Relaxed structures from a DFT study of interstitial H in amorphous In-Ga-Zn oxide (In:Ga:Zn = 3:1:2)

They can include metastable forms and reference structures, such as a clean host or a free molecule. Learned potentials proposed many of the starting structures, and made any amorphous part.

A periodic cell (Ga12HIn36O96Zn24, charge -1), relaxed in HSE06:
169
Lattice="12.9662 0 0 0 12.9662 0 0 0 12.9662" pbc="T T T"
Ga 0.635 0.437 0.047
O 6.817 8.572 0.134
Ga 8.922 11.728 0.27
O 8.782 3.03 0.445
In 10.543 2.03 0.488
Zn 7.347 1.783 0.734
In 12.089 5.424 0.682
O 5.942 5.83 0.816
O 0.977 4.537 0.888
Zn 3.946 12.948 0.865
O 12.566 12.242 1.047
Zn 8.724 4.802 1.108
O 4.959 11.149 1.053
O 2.1 0.365 1.157
In 10.904 9.286 1.302
Zn 4.926 4.314 1.449
O 7.639 12.867 1.426
In 0.753 10.584 1.483
In 3.519 9.697 1.692
O 6.076 2.777 1.777
O 11.744 7.287 1.797
O 4.521 7.963 1.775
O 1.545 8.533 1.834
In 6.849 7.552 1.895
O 9.744 11.21 1.875
O 10.567 4.762 1.991
O 9.108 8.396 2.034
O 10.339 1.367 2.519
Ga 1.769 4.236 2.536
O 8.113 5.891 2.546
O 3.465 4.99 2.601
In 6.024 11.888 2.7
O 4.411 0.474 2.775
In 11.412 12.344 2.846
Zn 0.41 7.384 2.943
O 12.088 10.237 2.865
O 2.331 10.958 2.918
In 10.003 6.769 3.025
O 6.915 9.89 2.954
Zn 8.706 0.425 3.146
In 2.161 0.477 3.224
O 1.588 2.583 3.317
Zn 10.236 3.31 3.305
O 0.787 5.516 3.464
In 3.954 6.747 3.519
In 5.546 2.044 3.605
In 8.925 10.078 3.604
O 6.007 7.024 3.803
O 0.052 0.105 4.029
O 6.935 0.445 4.067
O 8.565 3.471 4.3
In 7.136 5.171 4.274
O 9.754 12.072 4.32
Zn 0.012 2.087 4.408
Zn 2.003 9.635 4.401
O 11.673 3.449 4.581
O 5.495 3.82 4.588
O 11.207 6.26 4.585
O 3.746 8.588 4.631
O 10.146 8.718 4.567
O 5.194 11.161 4.634
O 0.582 8.299 4.73
In 5.975 9.103 4.677
Zn 11.922 9.492 4.708
Ga 12.525 5.037 4.752
O 2.69 0.497 5.226
O 8.357 6.553 5.321
O 7.727 10.357 5.537
O 3.669 5.988 5.68
H 2.76 5.68 5.827
In 6.76 12.203 5.801
O 1.697 10.887 5.876
In 3.613 11.739 5.892
O 11.807 10.77 6.141
In 10.207 7.143 6.154
In 0.276 12.489 6.213
O 0.242 1.805 6.309
In 8.929 3.79 6.257
O 0.437 5.616 6.27
Ga 0.491 7.448 6.426
In 10.069 11.931 6.431
O 6.109 8.023 6.469
O 7.059 4.769 6.58
In 4.938 4.23 6.691
O 8.329 0.089 6.83
In 4.006 7.97 6.775
In 2.269 1.824 6.862
O 4.384 2.208 6.851
Ga 7.384 6.655 7.006
O 11.86 8.036 7.098
O 5.175 12.49 7.116
O 10.069 5.177 7.223
Zn 7.998 9.497 7.226
O 1.945 8.001 7.409
O 3.839 10.093 7.356
O 11.53 0.025 7.463
O 8.87 7.83 7.598
Zn 11.79 1.929 7.717
O 9.778 2.479 7.658
O 2.085 3.681 7.729
Zn 1.899 10.039 7.723
O 1.581 0.118 7.946
Zn 0.479 4.7 8.005
O 9.569 10.555 8.087
In 11.566 9.809 8.2
Ga 8.655 1.134 8.284
In 5.309 1.243 8.414
O 7.176 2.176 8.72
O 6.736 10.026 8.671
O 0.413 10.572 8.699
Ga 10.335 4.344 8.819
O 6.982 6.544 8.842
O 4.324 7.516 8.789
O 12.038 3.613 8.887
In 4.91 11.052 8.892
O 0.507 6.282 9.202
In 5.19 5.46 9.328
Zn 9.404 7.597 9.444
Zn 2.685 3.46 9.498
In 2.4 7.088 9.501
In 0.283 12.48 9.518
O 6.016 12.638 9.611
O 8.98 0 9.709
In 8.282 10.901 9.848
O 3.936 1.942 9.899
O 10.504 5.979 9.891
In 6.185 8.264 9.872
O 3.119 11.467 9.944
O 11.799 1.171 10.018
O 11.291 8.532 9.962
O 9.205 3.65 10.167
O 3.211 5.243 10.18
Ga 12.123 6.878 10.253
O 11.446 11.482 10.344
Ga 7.55 2.958 10.369
O 8.249 8.789 10.455
Ga 10.532 0.045 10.724
O 1.944 8.698 10.691
Zn 3.101 0.274 10.783
O 6.217 4.153 10.82
O 4.962 9.797 10.948
In 12.479 2.887 10.973
O 1.452 3.329 10.981
Ga 3.087 10.072 11.139
O 5.498 6.8 11.157
O 1.25 0.067 11.314
Zn 11.445 9.906 11.399
Zn 9.757 5.009 11.489
Zn 6.367 12.898 11.455
O 6.937 1.789 11.701
In 4.917 2.567 11.697
O 7.553 11.407 11.897
Zn 6.816 5.705 12.027
O 12.709 6.67 11.995
O 4.567 0.496 12.135
O 11.254 4.064 12.218
In 2.269 4.785 12.189
Zn 8.566 8.37 12.366
O 9.906 0.196 12.46
O 8.658 6.189 12.492
O 9.798 9.935 12.544
O 2.711 6.731 12.623
Zn 6.023 10.213 12.599
In 1.202 8.118 12.656
O 12.469 1.847 12.865
O 3.828 3.66 12.941
Zn 4.572 7.018 12.903
O 12.582 9.511 12.93
O 2.472 10.179 12.889
